Relaxed structures: P212121 BaSiO3(001) on Fm-3m LiI(110)

4 cells of BaSiO3(001) on 4 of LiI(110), with [110] along [1-1-2]; the film is strained by +2.0% and −3.0% in the plane and +0.8% along its normal. The learned potential PET-MAD placed the film on the substrate, for up to three pairs of terminations. DFT then relaxed up to 6 Å on each side of the interface, with the rest of the substrate held and the rest of the film rigid, and the same atoms of each slab alone.

The interface (24 Ba, 36 I, 36 Li, 72 O and 24 Si atoms), relaxed in r2SCAN+rVV10:
192
Lattice="4.2215 5.9701 0 -12.6645 5.9701 0 0 0 50.4" pbc="T T F"
I -4.214 2.985 7.171
I 0.007 2.985 7.171
I -8.436 8.955 7.171
I -4.214 8.955 7.171
Li 0.002 0.009 7.599
Li -8.441 5.979 7.599
Li -4.22 5.98 7.599
Li 0.002 5.98 7.599
Li -6.322 2.994 9.096
Li -2.101 2.995 9.096
Li -10.544 8.965 9.096
Li -6.322 8.965 9.096
I -10.551 5.973 9.38
I -6.33 5.973 9.38
I -2.108 5.973 9.38
I 2.113 5.973 9.38
I -4.223 2.979 11.425
I -0.002 2.979 11.425
I -8.445 8.949 11.425
I -4.223 8.949 11.425
Li 0.001 0.003 11.512
Li -8.442 5.973 11.512
Li -4.221 5.973 11.512
Li 0.001 5.973 11.512
Li -6.332 2.985 13.51
Li -2.111 2.985 13.51
Li 2.111 2.985 13.51
I -10.554 5.97 13.51
I -6.332 5.97 13.51
I -2.111 5.97 13.51
I 2.111 5.97 13.51
Li -6.332 8.955 13.51
Li 0 0 15.621
I -4.221 2.985 15.621
I 0 2.985 15.621
Li -8.443 5.97 15.621
Li -4.221 5.97 15.621
Li 0 5.97 15.621
I -8.443 8.955 15.621
I -4.222 8.955 15.621
Li -6.332 2.985 17.732
Li -2.111 2.985 17.732
Li 2.111 2.985 17.732
I -10.554 5.97 17.732
I -6.332 5.97 17.732
I -2.111 5.97 17.732
I 2.111 5.97 17.732
Li -6.332 8.955 17.732
Li 4.198 5.965 19.628
I -4.218 2.996 19.743
Li -0.144 6.031 19.842
I -4.234 8.977 19.816
I 0.008 2.867 19.861
Li -8.277 5.953 19.874
I -8.434 9.042 19.866
Li -4.228 5.972 20.024
Li -2.132 3.178 21.81
Li -2.151 8.93 21.839
I -2.087 5.987 21.888
Li -6.316 8.807 21.897
I 1.815 5.856 21.979
I -6.34 6.017 21.96
Li -10.511 8.959 21.982
I -10.253 6.033 22.062
Li 4.197 5.952 23.027
I -4.279 3.253 23.743
I -0.234 2.521 24.054
I -4.023 8.65 24.093
I -8.33 9.421 24.119
Li -4.226 5.905 24.626
Li -5.669 10.605 24.692
Li -2.772 1.367 24.791
O -4.57 5.886 26.428
O -9.917 4.677 26.496
O 0.896 7.183 26.513
O 1.71 2.84 26.836
Ba -5.81 3.172 26.862
Ba -6.78 7.753 26.87
Ba -0.323 4.62 26.951
Ba -12.047 6.321 26.999
O -7.366 5.123 27.467
O -2.093 6.494 27.52
Si -3.689 6.411 27.649
Si -8.946 5.066 27.701
O -8.382 9.593 27.691
Si -2.644 1.917 27.773
O -1.059 2.134 27.769
Si -9.965 9.444 27.89
O -3.269 3.447 28.01
O -4.152 7.986 28.024
O 2.198 5.045 28.209
O -9.347 6.607 28.195
O -4.09 5.637 29.075
O -5.051 10.154 29.079
O 1.14 7.155 29.207
O -10.209 8.734 29.399
Si -3.828 4.036 29.473
Si -4.806 8.548 29.46
Si 1.53 5.588 29.63
Si -10.007 7.105 29.64
O -6.251 7.872 29.622
O -5.26 3.356 29.713
O -11.453 6.424 29.775
O 0.135 4.841 29.876
Ba -6.891 5.367 30.405
Ba -1.665 6.803 30.413
Ba -7.896 9.893 30.441
Ba -0.607 2.349 30.489
O -2.778 4.012 30.677
O -3.817 8.474 30.711
O 2.598 5.633 30.817
O -8.985 6.935 30.853
O 0.494 2.502 32.831
O -5.839 5.487 32.831
O -0.562 6.98 32.831
O -6.894 9.965 32.831
Ba -3.678 3.665 33.167
Ba 1.599 5.157 33.167
Ba -10.011 6.65 33.167
Ba -4.734 8.142 33.167
O -1.974 1.804 33.798
O -8.306 4.789 33.798
O -3.029 6.281 33.798
O -9.361 9.266 33.798
Si -0.398 1.935 34.029
Si -6.731 4.92 34.029
Si -1.454 6.412 34.029
Si -7.786 9.398 34.029
O 0.076 0.381 34.407
O -6.256 3.366 34.407
O -0.979 4.859 34.407
O -7.312 7.844 34.407
O -0.072 2.715 35.468
O -6.405 5.7 35.468
O -1.128 7.192 35.468
O -7.46 10.177 35.468
Si -5.647 2.818 35.858
Si -0.37 4.31 35.858
Si -11.979 5.803 35.858
Si -6.702 7.296 35.858
O -4.248 3.544 36.126
O 1.029 5.037 36.126
O -10.58 6.529 36.126
O -5.303 8.022 36.126
Ba -2.48 1.569 36.71
Ba -8.812 4.554 36.71
Ba -3.535 6.047 36.71
Ba -9.867 9.032 36.71
O -1.426 4.303 37.056
O 3.851 5.796 37.056
O -7.758 7.288 37.056
O -2.481 8.781 37.056
O 1.784 2.906 39.093
O -4.549 5.891 39.093
O 0.728 7.384 39.093
O -5.604 10.369 39.093
Ba -5.682 3.228 39.443
Ba -0.406 4.72 39.443
Ba -12.015 6.213 39.443
Ba -6.738 7.706 39.443
O -1.044 2.091 40.163
O -7.376 5.076 40.163
O -2.099 6.569 40.163
O -8.431 9.554 40.163
Si -2.638 1.979 40.316
Si -8.97 4.964 40.316
Si -3.693 6.457 40.316
Si -10.026 9.442 40.316
O -3.143 3.531 40.64
O 2.134 5.024 40.64
O -9.475 6.516 40.64
O -4.198 8.009 40.64
O -4.038 5.679 41.747
O 1.239 7.171 41.747
O -10.37 8.664 41.747
O -5.093 10.156 41.747
Si -3.691 4.079 42.139
Si 1.586 5.571 42.139
Si -10.024 7.064 42.139
Si -4.747 8.556 42.139
O -5.109 3.379 42.388
O 0.168 4.871 42.388
O -11.442 6.364 42.388
O -6.165 7.856 42.388
Ba -0.565 2.353 42.92
Ba -6.897 5.338 42.92
Ba -1.62 6.831 42.92
Ba -7.952 9.816 42.92
O -2.547 4.076 43.231
O 2.73 5.569 43.231
O -8.879 7.061 43.231
O -3.602 8.554 43.231

The strained slab of P212121 BaSiO3(001) alone (24 Ba, 72 O and 24 Si atoms), relaxed in r2SCAN+rVV10:
120
Lattice="4.2215 5.9701 0 -12.6645 5.9701 0 0 0 30.24" pbc="T T F"
O 1.673 2.898 6.814
O -4.659 5.883 6.814
O 0.617 7.376 6.814
O -5.715 10.361 6.814
Ba -5.645 3.246 7.143
Ba -0.368 4.738 7.143
Ba -11.977 6.231 7.143
Ba -6.7 7.723 7.143
O -1.043 2.084 7.706
O -7.375 5.069 7.706
O -2.099 6.562 7.706
O -8.431 9.547 7.706
Si -2.625 1.972 7.922
Si -8.958 4.957 7.922
Si -3.681 6.449 7.922
Si -10.013 9.434 7.922
O -3.067 3.554 8.305
O 2.21 5.046 8.305
O -9.399 6.539 8.305
O -4.122 8.031 8.305
O -3.955 5.709 9.41
O 1.322 7.202 9.41
O -10.287 8.694 9.41
O -5.011 10.187 9.41
Si -3.707 4.098 9.743
Si 1.57 5.591 9.743
Si -10.039 7.083 9.743
Si -4.762 8.576 9.743
O -5.149 3.405 9.906
O 0.128 4.897 9.906
O -11.481 6.39 9.906
O -6.204 7.883 9.906
Ba -0.555 2.382 10.606
Ba -6.888 5.367 10.606
Ba -1.611 6.86 10.606
Ba -7.943 9.845 10.606
O -2.688 4.022 10.971
O 2.588 5.514 10.971
O -9.021 7.007 10.971
O -3.744 8.499 10.971
O 0.479 2.512 13.014
O -5.854 5.497 13.014
O -0.577 6.989 13.014
O -6.909 9.974 13.014
Ba -3.693 3.674 13.349
Ba 1.584 5.167 13.349
Ba -10.025 6.659 13.349
Ba -4.748 8.152 13.349
O -1.988 1.813 13.981
O -8.321 4.798 13.981
O -3.044 6.291 13.981
O -9.376 9.276 13.981
Si -0.413 1.945 14.211
Si -6.746 4.929 14.211
Si -1.469 6.422 14.211
Si -7.801 9.407 14.211
O 0.061 0.391 14.589
O -6.271 3.376 14.589
O -0.994 4.868 14.589
O -7.326 7.853 14.589
O -0.087 2.724 15.65
O -6.42 5.709 15.65
O -1.143 7.202 15.65
O -7.475 10.187 15.65
Si -5.662 2.828 16.04
Si -0.385 4.32 16.04
Si -11.994 5.813 16.04
Si -6.717 7.305 16.04
O -4.263 3.554 16.308
O 1.014 5.047 16.308
O -10.595 6.539 16.308
O -5.318 8.031 16.308
Ba -2.494 1.579 16.892
Ba -8.827 4.564 16.892
Ba -3.55 6.056 16.892
Ba -9.882 9.041 16.892
O -1.44 4.313 17.238
O 3.837 5.805 17.238
O -7.773 7.298 17.238
O -2.496 8.79 17.238
O 1.769 2.916 19.275
O -4.563 5.901 19.275
O 0.713 7.394 19.275
O -5.619 10.379 19.275
Ba -5.697 3.237 19.625
Ba -0.42 4.73 19.625
Ba -12.03 6.223 19.625
Ba -6.753 7.715 19.625
O -1.058 2.101 20.345
O -7.391 5.086 20.345
O -2.114 6.578 20.345
O -8.446 9.563 20.345
Si -2.653 1.988 20.499
Si -8.985 4.974 20.499
Si -3.708 6.466 20.499
Si -10.04 9.451 20.499
O -3.158 3.541 20.822
O 2.119 5.034 20.822
O -9.49 6.526 20.822
O -4.213 8.019 20.822
O -4.053 5.688 21.929
O 1.224 7.181 21.929
O -10.385 8.673 21.929
O -5.108 10.166 21.929
Si -3.706 4.088 22.321
Si 1.571 5.581 22.321
Si -10.038 7.073 22.321
Si -4.761 8.566 22.321
O -5.124 3.388 22.57
O 0.153 4.881 22.57
O -11.456 6.373 22.57
O -6.179 7.866 22.57
Ba -0.579 2.363 23.102
Ba -6.912 5.348 23.102
Ba -1.635 6.84 23.102
Ba -7.967 9.825 23.102
O -2.562 4.086 23.413
O 2.715 5.578 23.413
O -8.894 7.071 23.413
O -3.617 8.563 23.413
